Relaxed structures from a DFT study of P on Si's site in ZrSiO4 (I41/amd)

They can include metastable forms and reference structures, such as a clean host or a free molecule. Learned potentials proposed many of the starting structures, and made any amorphous part.

A periodic cell (O120PSi29Zr30, charge +1), relaxed in HSE06:
180
Lattice="-9.9233 3.3078 -8.9489 3.3078 9.9233 8.9489 9.9233 -3.3078 -8.9489" pbc="T T T"
O -0.008 1.218 -15.985
Si -0.006 0.002 -14.912
O 1.207 3.306 -14.504
O 1.213 0.001 -13.842
Zr 3.307 0.005 -13.427
Si -0.004 3.307 -13.428
O 3.311 2.094 -13.009
O -3.308 2.133 -12.918
O 0.003 2.095 -12.348
O 0.003 4.519 -12.348
P -3.308 3.308 -11.931
Si 3.322 3.308 -11.935
O 2.092 0.005 -11.514
O 4.522 0.002 -11.515
O 2.092 6.613 -11.512
O -4.484 3.308 -10.945
O -2.133 3.308 -10.945
O 2.103 3.307 -10.86
O 4.529 3.308 -10.853
Zr -6.669 3.308 -10.458
Zr 0.052 3.307 -10.458
Si 3.308 0.002 -10.441
Si 3.307 6.616 -10.437
O 6.613 -1.216 -10.023
O -0.008 1.221 -10.027
O 6.616 1.216 -10.023
O -0.006 5.394 -10.027
O -3.309 1.236 -9.38
O 3.308 1.217 -9.364
O -3.308 5.38 -9.38
O 3.309 5.399 -9.364
O 3.305 7.832 -9.364
Si -0.005 0.003 -8.952
Si 6.615 0 -8.957
Si -0.002 6.611 -8.951
Zr -3.308 3.308 -8.905
Zr 3.322 3.308 -8.939
O -5.402 3.31 -8.568
O -1.215 3.305 -8.568
O -7.833 3.311 -8.541
O 1.217 3.305 -8.541
O 5.407 3.297 -8.516
O 1.211 0.003 -7.879
O 5.406 0.001 -7.872
O 7.824 -0.001 -7.872
O -1.218 6.609 -7.878
O 1.212 6.609 -7.876
O 5.402 6.622 -7.876
Zr 3.298 0.001 -7.462
Si -6.611 3.313 -7.473
Si -0.006 3.302 -7.473
Zr -3.308 6.625 -7.452
Zr 3.307 6.616 -7.457
Si 6.62 3.303 -7.44
O -3.31 2.099 -7.042
O 3.314 2.09 -7.036
O -3.307 4.517 -7.042
O 3.313 4.52 -7.037
O 3.301 8.711 -7.037
O -0.01 2.09 -6.397
O -6.606 4.526 -6.397
O -0.011 4.516 -6.398
O 6.618 4.525 -6.373
O -0.004 8.706 -6.373
O 6.612 -2.094 -6.346
O 6.617 2.094 -6.345
Zr 6.615 0 -6.009
Si -3.308 3.308 -5.957
Si 3.312 3.306 -5.963
Zr -6.614 6.617 -5.969
Zr 0 6.601 -5.974
Zr 6.614 6.63 -5.974
O 2.1 0.001 -5.555
O 4.543 0 -5.534
O 8.687 0 -5.534
O -4.52 6.615 -5.55
O -2.092 6.614 -5.549
O 2.091 6.613 -5.549
O 4.523 6.618 -5.549
O -4.525 3.309 -4.891
O -2.092 3.306 -4.891
O 2.094 3.307 -4.893
O 4.528 3.303 -4.886
O 8.702 3.301 -4.886
O -2.088 9.93 -4.886
O 2.086 9.928 -4.886
Si 3.31 0.001 -4.479
Zr -0.001 3.302 -4.479
Zr 6.616 3.36 -4.455
Si -3.306 6.615 -4.473
Si 3.307 6.615 -4.476
Zr -0.001 9.871 -4.456
O -0.004 1.213 -4.06
O -0.001 5.394 -4.061
O 6.616 5.411 -4.054
O -6.611 7.831 -4.057
O -0.002 7.82 -4.054
O 6.615 7.837 -4.061
O 6.615 1.175 -3.969
O -3.31 1.215 -3.399
O 3.303 1.212 -3.399
O -3.306 5.401 -3.399
O 3.31 5.4 -3.402
O 9.918 5.401 -3.399
O -3.304 7.83 -3.4
O 3.304 7.83 -3.402
Zr -3.308 3.308 -2.982
Zr 3.302 3.314 -2.982
Zr 9.929 3.313 -2.982
Si 0 6.601 -2.979
Si 6.614 6.631 -2.979
Zr -3.314 9.918 -2.982
Zr 3.313 9.917 -2.983
O -1.215 3.306 -2.566
O 1.214 3.303 -2.565
O 5.404 3.312 -2.566
O 7.827 3.312 -2.566
O -5.401 9.926 -2.563
O -1.213 9.92 -2.566
O 1.21 9.919 -2.566
O 1.204 0.001 -1.911
O -1.214 6.612 -1.904
O 1.215 6.61 -1.908
O 5.399 6.621 -1.908
O 7.828 6.619 -1.904
Si -0.002 3.305 -1.492
Si 6.615 3.305 -1.486
Zr -3.303 6.615 -1.486
Zr 3.307 6.616 -1.49
Zr 9.917 6.616 -1.486
Si -0.001 9.926 -1.486
O 3.314 2.087 -1.078
O 3.309 4.519 -1.076
O 9.922 4.521 -1.072
O -3.307 8.71 -1.072
O 3.306 8.712 -1.076
O -3.303 11.144 -1.079
O -0.002 2.091 -0.416
O -0.001 4.519 -0.415
O 6.616 4.515 -0.41
O -0.002 8.716 -0.41
O 6.615 8.712 -0.415
Si 3.311 3.304 -0.003
Zr 0.001 6.613 0.004
Zr 6.613 6.618 0.004
Zr 13.215 6.615 0.01
Si -3.307 9.928 -0.002
O -2.091 6.606 0.432
O 2.092 6.616 0.418
O 4.523 6.615 0.418
O 8.705 6.625 0.432
O 11.131 6.626 0.433
O 2.095 3.304 1.07
O 4.527 3.305 1.07
O -2.091 9.93 1.071
O 2.087 9.926 1.071
Zr 0.008 3.307 1.487
Si 3.307 6.616 1.492
Si 9.917 6.62 1.509
Zr -0.001 9.914 1.497
O -0.004 5.396 1.914
O 6.618 5.404 1.914
O -0.004 7.827 1.914
O 6.618 7.835 1.914
O 3.307 5.4 2.566
O 3.307 7.831 2.566
O -3.298 12.023 2.551
Si -0.004 6.611 2.987
Si 6.618 6.62 2.987
Zr 3.305 9.921 2.98
O -1.217 9.925 3.4
O 1.211 9.923 3.399
O 1.211 6.614 4.061
O 5.403 6.617 4.061
Zr 3.307 6.616 4.474
Si -0.003 9.924 4.476
O 3.302 8.708 4.892
O 6.611 8.712 5.55
Si 3.292 9.923 5.963
O 2.085 9.923 7.045

A periodic cell (O120PSi29Zr30, charge -1), relaxed in HSE06:
180
Lattice="-9.9233 3.3078 -8.9489 3.3078 9.9233 8.9489 9.9233 -3.3078 -8.9489" pbc="T T T"
O -0.003 1.21 -15.997
Si 0.005 -0.002 -14.92
O 1.22 3.305 -14.479
O 1.221 0.011 -13.847
Zr 3.298 0.007 -13.405
Si -0.006 3.314 -13.416
O -3.308 2.013 -13.186
O 3.303 2.093 -12.994
O -0.007 2.107 -12.332
O -0.01 4.533 -12.344
Zr -0.022 0.007 -11.938
Si 3.305 3.31 -11.925
O 2.08 0 -11.511
O 4.512 -0.007 -11.498
O 2.1 6.608 -11.514
O 2.086 3.316 -10.854
O -4.485 3.444 -10.853
O -2.131 3.446 -10.851
O 4.517 3.299 -10.849
Si 3.292 -0.025 -10.43
Zr -6.615 3.318 -10.444
Zr 0.001 3.316 -10.439
Si 3.317 6.61 -10.444
O 6.612 -1.231 -10.012
O -0.008 1.227 -10.015
O 6.614 1.199 -10.008
O -0.032 5.399 -10.018
O -3.308 1.233 -9.353
O 3.29 1.199 -9.364
O 3.321 5.394 -9.371
O 3.32 7.828 -9.373
O -3.312 5.397 -9.16
Si 0 0.004 -8.949
Si 6.613 -0.018 -8.924
Zr 3.309 3.294 -8.944
Si 0 6.615 -8.943
Zr -3.307 3.279 -8.824
O -7.827 3.321 -8.536
O -5.402 3.288 -8.517
O -1.214 3.286 -8.513
O 1.211 3.32 -8.532
O 5.402 3.282 -8.524
O 1.212 0 -7.873
O 5.381 -0.014 -7.883
O 7.844 -0.016 -7.881
O -1.201 6.624 -7.856
O 1.229 6.596 -7.888
O 5.403 6.624 -7.88
Zr 3.322 -0.025 -7.46
Si -6.623 3.313 -7.451
Zr 3.303 6.613 -7.464
Si 0.007 3.309 -7.445
Si 6.616 3.27 -7.444
Zr -3.309 6.62 -7.447
O -3.31 2.072 -6.992
O 3.289 2.09 -7.046
O -3.313 4.494 -6.962
O 3.306 4.519 -7.048
O 3.32 8.707 -7.048
O 6.6 -2.124 -6.515
O 0.008 2.09 -6.379
O -6.609 4.525 -6.378
O -0.005 4.52 -6.372
O 6.615 4.528 -6.409
O 0.006 8.674 -6.418
O 6.616 2.09 -6.341
Zr 0.011 -0.001 -5.968
Si 3.301 3.303 -5.974
Zr -6.622 6.62 -5.964
Zr 6.612 6.634 -5.982
Zr 6.612 -0.123 -5.864
Si -3.31 3.282 -5.905
Zr -0.006 6.631 -5.946
O 4.503 0.015 -5.558
O 8.726 0.019 -5.555
O 2.095 6.617 -5.558
O 4.52 6.62 -5.553
O 2.087 -0.009 -5.534
O -4.536 6.615 -5.526
O -2.099 6.608 -5.53
O -4.532 3.281 -4.851
O -2.09 3.278 -4.85
O 2.092 3.31 -4.894
O 4.521 3.32 -4.911
O 8.712 3.322 -4.912
O -2.115 9.903 -4.902
O 2.108 9.916 -4.899
Si 3.313 0.004 -4.469
Zr 0.005 3.31 -4.461
Zr 6.615 3.383 -4.516
Si -3.315 6.608 -4.461
Si 3.303 6.627 -4.481
Zr -0.004 10.036 -4.51
O 0.008 1.214 -4.058
O 6.608 5.439 -4.111
O -0.003 7.819 -4.062
O 6.603 7.845 -4.056
O 6.615 1.211 -4.047
O 0 5.386 -4.037
O -6.616 7.833 -4.048
O -3.309 1.212 -3.401
O 3.319 1.224 -3.396
O -3.313 5.391 -3.386
O 3.283 5.415 -3.406
O 9.947 5.406 -3.41
O -3.317 7.821 -3.386
O 3.311 7.838 -3.405
Si 0.01 0 -2.987
Zr 3.319 3.332 -2.987
Zr 9.913 3.324 -2.986
Si -0.005 6.624 -2.986
Si 6.606 6.618 -2.998
Zr -3.29 9.921 -2.993
Zr -3.312 3.299 -2.946
O 1.216 3.301 -2.561
O 7.863 3.45 -2.594
O 5.364 3.452 -2.592
O -5.39 9.924 -2.568
O -1.23 9.939 -2.553
O 1.225 9.94 -2.55
P 6.615 1.006 -2.505
O -1.215 3.301 -2.548
O 1.226 0.006 -1.912
O -1.218 6.613 -1.902
O 1.208 6.624 -1.903
O 5.391 6.594 -1.927
O 7.826 6.598 -1.939
Si 6.613 3.11 -1.546
Si 0.005 3.307 -1.484
Zr -3.308 6.606 -1.48
Zr 3.299 6.62 -1.494
Zr 9.924 6.6 -1.51
Si -0.003 9.953 -1.501
O 3.336 2.103 -1.067
O 3.271 4.535 -1.064
O 9.953 4.513 -1.079
O -3.309 8.706 -1.068
O 3.308 8.713 -1.074
O -3.299 11.148 -1.072
O 6.609 4.427 -0.456
O 0.007 2.088 -0.418
O 0.006 4.526 -0.417
O -0.007 8.727 -0.424
O 6.599 8.672 -0.427
Zr -0.003 0 -0.006
Si 3.3 3.32 0.009
Zr 6.61 6.523 -0.039
Zr -0.001 6.619 -0.009
Si -3.305 9.928 -0.005
O 8.701 6.54 0.366
O -2.093 6.596 0.425
O 2.089 6.631 0.418
O 4.517 6.598 0.408
O 11.142 6.565 0.377
O 2.08 3.299 1.077
O 4.5 3.329 1.098
O -2.091 9.934 1.071
O 2.091 9.927 1.071
Si 9.917 6.55 1.438
Zr -0.018 3.31 1.498
Si 3.307 6.616 1.488
Zr 0.003 9.905 1.486
O 0.016 5.405 1.902
O 6.602 5.395 1.891
O 0.004 7.832 1.901
O 6.614 7.817 1.894
O 3.295 5.405 2.566
O 3.312 7.833 2.559
O -3.316 12.022 2.568
Si 0.009 6.615 2.976
Si 6.604 6.611 2.969
O -1.213 9.919 3.399
O 1.221 9.921 3.397
O 5.389 6.611 4.045
O 1.219 6.621 4.052
Zr 3.309 6.615 4.476
Si 0.006 9.927 4.468
O 3.314 8.706 4.893
O 6.621 8.719 5.562
O 2.103 9.926 7.03

A periodic cell (O120PSi29Zr30, charge +1), relaxed in DD-r2SCAN (25.7% exact exchange):
180
Lattice="-9.8774 3.2925 -8.9279 3.2925 9.8774 8.9279 9.8774 -3.2925 -8.9279" pbc="T T T"
O -0.007 1.213 -15.942
Si -0.005 0.002 -14.877
O 1.202 3.291 -14.465
O 1.208 0.001 -13.815
Zr 3.292 0.005 -13.396
Si -0.004 3.292 -13.396
O 3.295 2.084 -12.974
O -3.293 2.122 -12.883
O 0.002 2.084 -12.324
O 0.002 4.499 -12.324
P -3.293 3.292 -11.903
Si 3.306 3.293 -11.907
O 2.081 0.005 -11.482
O 4.502 0.002 -11.483
O 2.081 6.582 -11.479
O -4.464 3.292 -10.924
O -2.122 3.292 -10.924
O 2.092 3.292 -10.84
O 4.509 3.293 -10.833
Si 3.293 0.002 -10.416
Zr -6.635 3.293 -10.433
Zr 0.049 3.292 -10.433
Si 3.292 6.585 -10.413
O 6.583 -1.212 -9.994
O -0.008 1.216 -9.999
O 6.586 1.212 -9.994
O -0.006 5.368 -9.999
O -3.294 1.232 -9.364
O -3.293 5.353 -9.364
O 3.293 1.212 -9.348
O 3.294 5.373 -9.348
O 3.29 7.797 -9.348
Si -0.005 0.003 -8.931
Si 6.584 0 -8.936
Zr -3.293 3.292 -8.884
Zr 3.306 3.293 -8.919
Si -0.002 6.58 -8.93
O -7.798 3.295 -8.516
O -5.376 3.295 -8.543
O -1.21 3.29 -8.543
O 1.212 3.289 -8.516
O 5.381 3.282 -8.491
O 1.207 0.003 -7.866
O 5.38 0.001 -7.859
O 7.789 -0.001 -7.859
O -1.214 6.578 -7.865
O 1.208 6.579 -7.863
O 5.376 6.591 -7.863
Si -6.581 3.298 -7.456
Si -0.005 3.287 -7.456
Zr 3.283 0 -7.445
Si 6.59 3.288 -7.423
Zr -3.293 6.594 -7.434
Zr 3.292 6.585 -7.439
O -3.294 2.088 -7.02
O 3.299 2.079 -7.014
O -3.292 4.497 -7.02
O 3.298 4.501 -7.016
O 3.286 8.669 -7.016
O -0.01 2.079 -6.387
O -6.576 4.506 -6.387
O -0.011 4.496 -6.388
O 6.587 4.505 -6.363
O -0.004 8.665 -6.363
O 6.582 -2.083 -6.336
O 6.587 2.083 -6.336
Zr 6.584 0 -5.995
Zr -6.583 6.587 -5.955
Zr 0 6.571 -5.96
Zr 6.584 6.599 -5.96
Si -3.293 3.292 -5.943
Si 3.297 3.291 -5.949
O 2.089 0.001 -5.537
O 4.524 0 -5.515
O 8.645 -0.001 -5.515
O -4.5 6.585 -5.531
O -2.081 6.584 -5.531
O 2.08 6.583 -5.531
O 4.504 6.587 -5.531
O -4.505 3.294 -4.885
O -2.081 3.291 -4.885
O 2.083 3.291 -4.887
O 4.509 3.287 -4.88
O 8.661 3.285 -4.88
O -2.077 9.885 -4.88
O 2.075 9.883 -4.88
Si 3.295 0 -4.468
Zr -0.001 3.287 -4.468
Si -3.291 6.584 -4.462
Si 3.292 6.585 -4.466
Zr 6.585 3.342 -4.446
Zr -0.001 9.828 -4.446
O -0.004 1.209 -4.046
O 6.584 1.171 -3.955
O 0 5.368 -4.046
O 6.585 5.385 -4.039
O -6.581 7.796 -4.042
O -0.001 7.785 -4.039
O 6.584 7.802 -4.046
O -3.295 1.21 -3.396
O 3.289 1.208 -3.396
O -3.291 5.375 -3.396
O 3.295 5.374 -3.399
O 9.872 5.374 -3.397
O -3.288 7.795 -3.397
O 3.289 7.795 -3.399
Zr -3.293 3.292 -2.976
Zr 3.287 3.298 -2.976
Zr 9.883 3.298 -2.975
Si 0 6.571 -2.972
Si 6.584 6.599 -2.972
Zr -3.299 9.872 -2.975
Zr 3.297 9.871 -2.976
O -1.211 3.29 -2.555
O 1.21 3.288 -2.554
O 5.378 3.295 -2.555
O 7.792 3.295 -2.555
O -5.375 9.88 -2.552
O -1.208 9.875 -2.555
O 1.206 9.875 -2.555
O 1.2 0.001 -1.912
O -1.209 6.582 -1.905
O 1.211 6.58 -1.909
O 5.373 6.59 -1.909
O 7.793 6.588 -1.905
Si -0.001 3.29 -1.489
Si 6.585 3.289 -1.483
Zr -3.288 6.585 -1.483
Zr 3.292 6.585 -1.487
Zr 9.872 6.585 -1.483
Si -0.001 9.881 -1.483
O 3.299 2.076 -1.071
O 3.294 4.499 -1.069
O 9.876 4.501 -1.064
O -3.292 8.669 -1.064
O 3.29 8.67 -1.069
O -3.287 11.094 -1.071
O -0.002 2.08 -0.42
O -0.001 4.5 -0.42
O 6.586 4.495 -0.414
O -0.002 8.675 -0.414
O 6.585 8.67 -0.42
Si 3.296 3.289 -0.003
Zr 0.001 6.583 0.004
Zr 6.583 6.587 0.004
Zr 13.155 6.584 0.009
Si -3.291 9.882 -0.002
O -2.08 6.575 0.436
O 2.081 6.585 0.423
O 4.503 6.585 0.423
O 8.664 6.594 0.436
O 11.081 6.595 0.437
O 2.085 3.289 1.062
O 4.507 3.289 1.063
O -2.08 9.884 1.063
O 2.077 9.88 1.063
Zr 0.008 3.292 1.483
Si 3.292 6.585 1.488
Si 9.871 6.59 1.505
Zr -0.001 9.869 1.494
O -0.004 5.37 1.914
O 6.588 5.378 1.915
O -0.004 7.792 1.915
O 6.587 7.8 1.914
O -3.283 11.966 2.54
O 3.292 5.374 2.554
O 3.292 7.796 2.554
Si -0.004 6.58 2.98
Si 6.588 6.589 2.98
Zr 3.29 9.875 2.973
O -1.213 9.879 3.397
O 1.207 9.878 3.397
O 1.207 6.583 4.046
O 5.377 6.587 4.046
Zr 3.292 6.585 4.464
Si -0.003 9.878 4.465
O 3.287 8.666 4.886
O 6.582 8.671 5.532
Si 3.278 9.877 5.949
O 2.075 9.877 7.023

A periodic cell (O120PSi29Zr30, charge -1), relaxed in DD-r2SCAN (25.7% exact exchange):
180
Lattice="-9.8774 3.2925 -8.9279 3.2925 9.8774 8.9279 9.8774 -3.2925 -8.9279" pbc="T T T"
O -0.002 1.212 -15.954
Si 0.006 0.004 -14.886
O 1.217 3.297 -14.44
O 1.217 0.017 -13.821
Zr 3.284 0.013 -13.374
Si -0.006 3.305 -13.385
O -3.292 2.014 -13.145
O 3.289 2.089 -12.958
O -0.005 2.102 -12.309
O -0.01 4.52 -12.321
Zr -0.02 0.013 -11.91
Si 3.29 3.301 -11.898
O 2.07 0.005 -11.48
O 4.493 -0.001 -11.465
O 2.089 6.583 -11.481
O 2.075 3.307 -10.834
O 4.498 3.29 -10.829
O -4.465 3.431 -10.836
O -2.12 3.433 -10.834
Si 3.277 -0.02 -10.406
Zr -6.583 3.307 -10.42
Zr 0 3.305 -10.416
Si 3.302 6.586 -10.42
O 6.582 -1.219 -9.983
O -0.006 1.229 -9.986
O 6.585 1.202 -9.98
O -0.034 5.379 -9.989
O 3.307 5.374 -9.354
O 3.305 7.799 -9.357
O -3.292 1.234 -9.336
O 3.275 1.2 -9.348
O -3.296 5.376 -9.143
Si 0.001 0.01 -8.928
Si 6.583 -0.01 -8.903
Zr 3.294 3.284 -8.924
Si 0 6.591 -8.922
Zr -3.291 3.27 -8.804
O -7.791 3.312 -8.511
O -5.375 3.279 -8.494
O -1.209 3.278 -8.489
O 1.207 3.312 -8.508
O 5.376 3.272 -8.499
O 1.208 0.006 -7.859
O 5.356 -0.006 -7.87
O 7.81 -0.008 -7.867
O 1.225 6.571 -7.875
O 5.378 6.6 -7.867
O -1.195 6.6 -7.842
Zr 3.307 -0.019 -7.443
Si -6.592 3.304 -7.435
Si 0.008 3.301 -7.428
Si 6.586 3.26 -7.428
Zr -3.293 6.594 -7.431
Zr 3.288 6.588 -7.447
O -3.294 2.068 -6.971
O 3.273 2.085 -7.025
O 3.292 4.505 -7.026
O 3.306 8.672 -7.026
O -3.297 4.481 -6.94
O 6.57 -2.105 -6.5
O 0.009 2.086 -6.369
O -6.577 4.512 -6.368
O -0.005 4.507 -6.362
O 6.586 4.513 -6.399
O 0.008 8.641 -6.407
O 6.587 2.084 -6.333
Zr 0.012 0.006 -5.954
Si 3.286 3.294 -5.961
Zr -6.59 6.595 -5.95
Zr 6.582 6.609 -5.968
Si -3.294 3.274 -5.891
Zr -0.005 6.608 -5.932
Zr 6.583 -0.111 -5.85
O 2.076 -0.002 -5.515
O 4.483 0.023 -5.542
O 8.687 0.027 -5.539
O -4.515 6.591 -5.508
O -2.088 6.584 -5.512
O 2.085 6.593 -5.541
O 4.501 6.595 -5.535
O 2.082 3.301 -4.888
O 4.502 3.31 -4.905
O 8.671 3.312 -4.905
O -2.104 9.862 -4.895
O 2.098 9.875 -4.892
O -4.511 3.272 -4.845
O -2.078 3.269 -4.845
Si 3.299 0.011 -4.459
Zr 0.006 3.302 -4.45
Zr 6.586 3.374 -4.505
Si -3.299 6.584 -4.451
Si 3.288 6.602 -4.471
Zr -0.003 9.994 -4.497
O 6.578 5.419 -4.097
O 0.008 1.216 -4.043
O 6.585 1.212 -4.038
O 0.001 5.369 -4.023
O -6.584 7.804 -4.034
O -0.002 7.793 -4.047
O 6.574 7.816 -4.041
O -3.293 1.214 -3.398
O 3.305 1.226 -3.394
O -3.297 5.371 -3.384
O 3.268 5.395 -3.403
O 9.902 5.386 -3.407
O -3.302 7.792 -3.383
O 3.297 7.809 -3.402
Si 0.01 0.007 -2.98
Zr 3.304 3.323 -2.98
Zr 9.869 3.315 -2.979
Si -0.004 6.602 -2.979
Si 6.577 6.593 -2.991
Zr -3.275 9.881 -2.987
Zr -3.296 3.29 -2.939
O 5.34 3.444 -2.582
O 7.828 3.443 -2.584
O -5.364 9.885 -2.557
P 6.585 1 -2.506
O -1.209 3.293 -2.537
O 1.213 3.292 -2.55
O -1.224 9.898 -2.542
O 1.221 9.899 -2.539
O 1.222 0.012 -1.913
O -1.213 6.59 -1.904
O 1.204 6.601 -1.904
O 5.366 6.57 -1.928
O 7.793 6.573 -1.94
Si 6.584 3.098 -1.544
Si 0.006 3.298 -1.481
Zr -3.292 6.581 -1.476
Zr 3.285 6.596 -1.491
Zr 9.878 6.577 -1.505
Si -0.002 9.913 -1.498
O 3.324 2.098 -1.06
O 3.256 4.521 -1.057
O 9.909 4.5 -1.071
O -3.293 8.67 -1.06
O 3.295 8.678 -1.066
O -3.283 11.103 -1.065
O 6.58 4.413 -0.461
O 0.008 2.084 -0.422
O 0.007 4.512 -0.421
O 6.569 8.635 -0.432
O -0.006 8.692 -0.427
Zr -0.002 0.006 -0.006
Si 3.286 3.31 0.008
Zr 6.581 6.498 -0.039
Zr 0 6.595 -0.009
Si -3.289 9.887 -0.006
O 8.661 6.518 0.371
O 11.092 6.544 0.383
O -2.082 6.572 0.429
O 2.079 6.608 0.422
O 4.498 6.574 0.412
O 2.07 3.289 1.069
O 4.482 3.32 1.09
O -2.079 9.895 1.063
O 2.081 9.887 1.063
Si 9.872 6.53 1.436
Zr -0.017 3.301 1.494
Si 3.293 6.592 1.484
Zr 0.004 9.865 1.483
O 0.018 5.386 1.903
O 6.572 5.375 1.891
O 0.005 7.803 1.902
O 6.584 7.788 1.895
O 3.297 7.804 2.548
O 3.28 5.385 2.555
O -3.3 11.972 2.556
Si 0.009 6.591 2.969
Si 6.575 6.586 2.962
O -1.208 9.88 3.396
O 1.217 9.882 3.394
O 1.215 6.597 4.038
O 5.364 6.586 4.03
Zr 3.295 6.591 4.466
Si 0.006 9.888 4.457
O 3.298 8.671 4.887
O 6.59 8.683 5.543
O 2.093 9.887 7.009

A periodic cell (O120PSi29Zr30, charge +1), relaxed in r2SCAN:
180
Lattice="-9.9343 3.3114 -8.9818 3.3114 9.9343 8.9818 9.9343 -3.3114 -8.9818" pbc="T T T"
O -0.007 1.221 -16.039
Si -0.005 0.002 -14.967
O 1.21 3.31 -14.553
O 1.216 0.001 -13.898
Zr 3.311 0.005 -13.477
Si -0.004 3.311 -13.477
O 3.314 2.095 -13.052
O -3.312 2.132 -12.963
O 0.003 2.096 -12.398
O 0.003 4.526 -12.398
P -3.312 3.311 -11.975
Si 3.325 3.312 -11.979
O 2.092 0.005 -11.552
O 4.529 0.002 -11.553
O 2.092 6.62 -11.549
O -4.491 3.311 -10.987
O -2.133 3.311 -10.987
O 2.103 3.31 -10.905
O 4.536 3.312 -10.898
Si 3.312 0.002 -10.479
Zr -6.674 3.312 -10.497
Zr 0.05 3.311 -10.497
Si 3.311 6.623 -10.476
O 6.621 -1.22 -10.055
O -0.008 1.224 -10.06
O 6.624 1.219 -10.055
O -0.006 5.398 -10.06
O -3.312 1.239 -9.419
O 3.312 1.22 -9.404
O -3.312 5.384 -9.419
O 3.313 5.403 -9.404
O 3.309 7.843 -9.404
Si -0.005 0.003 -8.985
Si 6.622 0 -8.99
Zr 3.326 3.312 -8.973
Si -0.002 6.618 -8.984
Zr -3.312 3.311 -8.939
O -7.844 3.314 -8.568
O -5.406 3.314 -8.594
O -1.218 3.309 -8.594
O 1.22 3.308 -8.568
O 5.411 3.301 -8.543
O 1.215 0.003 -7.913
O 5.41 0.001 -7.906
O 7.835 -0.001 -7.906
O -1.222 6.616 -7.912
O 1.216 6.617 -7.911
O 5.406 6.629 -7.91
Zr 3.302 0 -7.489
Si -6.619 3.317 -7.501
Si -0.005 3.306 -7.501
Si 6.628 3.307 -7.468
Zr -3.312 6.631 -7.479
Zr 3.311 6.623 -7.484
O -3.313 2.099 -7.063
O 3.318 2.09 -7.057
O -3.311 4.524 -7.063
O 3.317 4.528 -7.058
O 3.305 8.718 -7.058
O 6.62 -2.094 -6.375
O -0.01 2.09 -6.425
O 6.625 2.094 -6.375
O -6.614 4.533 -6.425
O -0.011 4.523 -6.426
O 6.625 4.532 -6.401
O -0.004 8.714 -6.401
Zr 6.622 0 -6.03
Si -3.312 3.311 -5.979
Si 3.316 3.31 -5.985
Zr -6.621 6.625 -5.991
Zr 0 6.608 -5.996
Zr 6.622 6.637 -5.996
O 2.1 0.001 -5.571
O -4.527 6.622 -5.565
O -2.092 6.621 -5.565
O 2.091 6.621 -5.565
O 4.531 6.625 -5.565
O 4.55 0 -5.55
O 8.695 -0.001 -5.55
O -4.532 3.313 -4.914
O -2.092 3.31 -4.914
O 2.094 3.31 -4.916
O 4.535 3.305 -4.909
O 8.71 3.304 -4.909
O -2.088 9.942 -4.909
O 2.086 9.94 -4.909
Si 3.314 0 -4.495
Zr -0.001 3.306 -4.495
Zr 6.623 3.362 -4.472
Si -3.31 6.622 -4.49
Si 3.311 6.623 -4.493
Zr -0.001 9.884 -4.472
O -0.004 1.217 -4.07
O 0 5.398 -4.071
O 6.623 5.415 -4.064
O -6.619 7.842 -4.067
O -0.002 7.831 -4.064
O 6.622 7.848 -4.071
O 6.622 1.179 -3.982
O -3.314 1.218 -3.416
O 3.308 1.216 -3.416
O -3.31 5.405 -3.416
O 3.314 5.404 -3.419
O 9.929 5.404 -3.417
O -3.307 7.841 -3.417
O 3.308 7.841 -3.419
Zr -3.312 3.311 -2.994
Zr 3.305 3.317 -2.994
Zr 9.94 3.317 -2.993
Si 0 6.608 -2.99
Si 6.622 6.637 -2.99
Zr -3.318 9.929 -2.993
Zr 3.316 9.928 -2.994
O -1.219 3.309 -2.571
O 1.218 3.307 -2.57
O 5.408 3.315 -2.571
O 7.838 3.314 -2.571
O -5.405 9.937 -2.568
O -1.216 9.931 -2.571
O 1.214 9.931 -2.571
O 1.207 0.001 -1.923
O -1.217 6.619 -1.917
O 1.219 6.618 -1.92
O 5.403 6.628 -1.92
O 7.839 6.626 -1.917
Si -0.002 3.309 -1.497
Si 6.623 3.308 -1.492
Zr -3.307 6.623 -1.492
Zr 3.311 6.623 -1.496
Zr 9.929 6.623 -1.492
Si -0.001 9.937 -1.492
O 3.319 2.087 -1.078
O 3.312 4.526 -1.076
O 9.933 4.528 -1.071
O -3.311 8.717 -1.071
O 3.309 8.719 -1.076
O -3.306 11.159 -1.078
O -0.002 2.091 -0.422
O -0.001 4.527 -0.422
O 6.624 4.522 -0.416
O -0.002 8.723 -0.416
O 6.623 8.719 -0.422
Si 3.315 3.308 -0.003
Zr 0.001 6.62 0.004
Zr 6.62 6.625 0.004
Zr 13.231 6.622 0.009
Si -3.31 9.939 -0.002
O -2.091 6.613 0.438
O 2.092 6.623 0.425
O 4.53 6.623 0.425
O 8.712 6.632 0.438
O 11.145 6.633 0.439
O 2.096 3.308 1.069
O 4.534 3.308 1.07
O -2.091 9.941 1.07
O 2.088 9.937 1.07
Zr 0.008 3.311 1.492
Si 3.311 6.623 1.497
Si 9.928 6.627 1.514
Zr -0.001 9.926 1.502
O -0.003 5.4 1.925
O 6.626 5.408 1.926
O -0.004 7.838 1.926
O 6.625 7.846 1.925
O 3.311 5.404 2.57
O 3.311 7.842 2.57
O -3.302 12.034 2.556
Si -0.004 6.618 2.998
Si 6.626 6.627 2.998
Zr 3.309 9.932 2.991
O -1.221 9.936 3.417
O 1.215 9.935 3.417
O 1.214 6.621 4.071
O 5.407 6.624 4.071
Zr 3.311 6.623 4.491
Si -0.003 9.935 4.492
O 3.306 8.715 4.915
O 6.619 8.72 5.566
Si 3.296 9.934 5.985
O 2.086 9.934 7.066
